Relaxed structures: Pm-3m YAg(110) on Im-3m W(110)

3 cells of YAg(110) on 8 of W(110), with [1-11] along [001]; the film is strained by +1.0% and +1.0% in the plane and −0.8% along its normal. The learned potential PET-MAD placed the film on the substrate, for up to three pairs of terminations. DFT then relaxed up to 6 Å on each side of the interface, with the rest of the substrate held and the rest of the film rigid, and the same atoms of each slab alone.

The interface (15 Ag, 48 W and 15 Y atoms), relaxed in r2SCAN+rVV10:
78
Lattice="3.6475 5.1584 0 -7.295 5.1584 0 0 0 38.4" pbc="T T F"
W -1.823 1.292 7.345
W 0.913 1.292 7.345
W -5.47 3.871 7.345
W -2.735 3.872 7.345
W 0.001 3.871 7.345
W 2.737 3.871 7.345
W -3.647 6.451 7.345
W -0.911 6.451 7.345
W 0.001 0.001 9.496
W -3.646 2.58 9.496
W -0.911 2.58 9.496
W 1.825 2.581 9.496
W -4.558 5.16 9.496
W -1.823 5.16 9.496
W 0.913 5.16 9.496
W -2.734 7.739 9.496
W -1.824 1.29 11.724
W 0.912 1.29 11.724
W -5.471 3.869 11.724
W -2.736 3.869 11.724
W 0 3.869 11.724
W 2.736 3.869 11.724
W -3.647 6.448 11.724
W -0.912 6.448 11.724
W -3.649 2.582 13.962
W -0.914 2.573 13.959
W 1.821 2.584 13.961
W -4.559 5.164 13.959
W -1.823 5.155 13.962
W 0.907 5.159 13.966
W -2.732 7.736 13.966
W -3.645 10.312 13.961
W 0.911 1.289 16.184
W -2.736 3.868 16.194
W -0.005 3.872 16.203
W 2.735 3.868 16.186
W -3.645 6.448 16.189
W -0.913 6.447 16.209
W 1.82 6.447 16.189
W -1.821 9.022 16.203
W -5.482 7.72 18.35
W 0.011 0.018 18.351
W -0.942 2.58 18.418
W 0.862 5.101 18.399
W -4.532 5.155 18.416
W -1.85 5.196 18.406
W 0.022 7.696 18.404
W -2.69 7.792 18.402
Ag -5.883 4.421 20.848
Ag -0.915 6.442 20.831
Ag 0.4 3.293 20.851
Y -2.745 3.861 20.959
Y 2.251 5.789 20.953
Y -4.095 7.083 20.953
Ag 2.705 3.854 23.392
Y -0.296 4.736 23.429
Y -1.58 8.122 23.428
Y 0.889 1.274 23.473
Ag -2.196 2.142 23.552
Ag -3.346 5.551 23.557
Ag 0.283 2.992 25.979
Y -2.757 3.852 25.979
Ag -5.796 4.711 25.979
Y 2.106 5.571 25.979
Ag -0.933 6.431 25.979
Y -3.973 7.291 25.979
Y 0.887 1.27 28.488
Y -0.329 4.709 28.488
Y -1.545 8.148 28.488
Ag -2.153 2.133 28.592
Ag 2.71 3.853 28.592
Ag -3.369 5.572 28.592
Ag 0.277 2.996 30.841
Ag -5.802 4.716 30.841
Ag -0.939 6.435 30.841
Y -2.76 3.855 31.028
Y 2.103 5.575 31.028
Y -3.976 7.294 31.028

The strained slab of Pm-3m YAg(110) alone (15 Ag and 15 Y atoms), relaxed in r2SCAN+rVV10:
30
Lattice="3.6475 5.1584 0 -7.295 5.1584 0 0 0 24" pbc="T T F"
Y -2.764 3.841 6.925
Y 2.099 5.56 6.925
Y -3.98 7.279 6.925
Ag 0.275 2.98 7.154
Ag -5.804 4.7 7.154
Ag -0.941 6.419 7.154
Ag -2.157 2.12 9.407
Ag 2.707 3.839 9.407
Ag -3.373 5.559 9.407
Y 0.884 1.259 9.512
Y -0.332 4.698 9.512
Y -1.548 8.137 9.512
Ag 0.277 2.979 11.997
Y -2.762 3.839 11.997
Ag -5.802 4.699 11.997
Y 2.101 5.558 11.997
Ag -0.939 6.418 11.997
Y -3.978 7.278 11.997
Y 0.882 1.257 14.506
Y -0.334 4.696 14.506
Y -1.55 8.135 14.506
Ag -2.159 2.12 14.61
Ag 2.704 3.84 14.61
Ag -3.375 5.559 14.61
Ag 0.271 2.983 16.859
Ag -5.808 4.703 16.859
Ag -0.945 6.422 16.859
Y -2.766 3.843 17.047
Y 2.098 5.562 17.047
Y -3.982 7.282 17.047
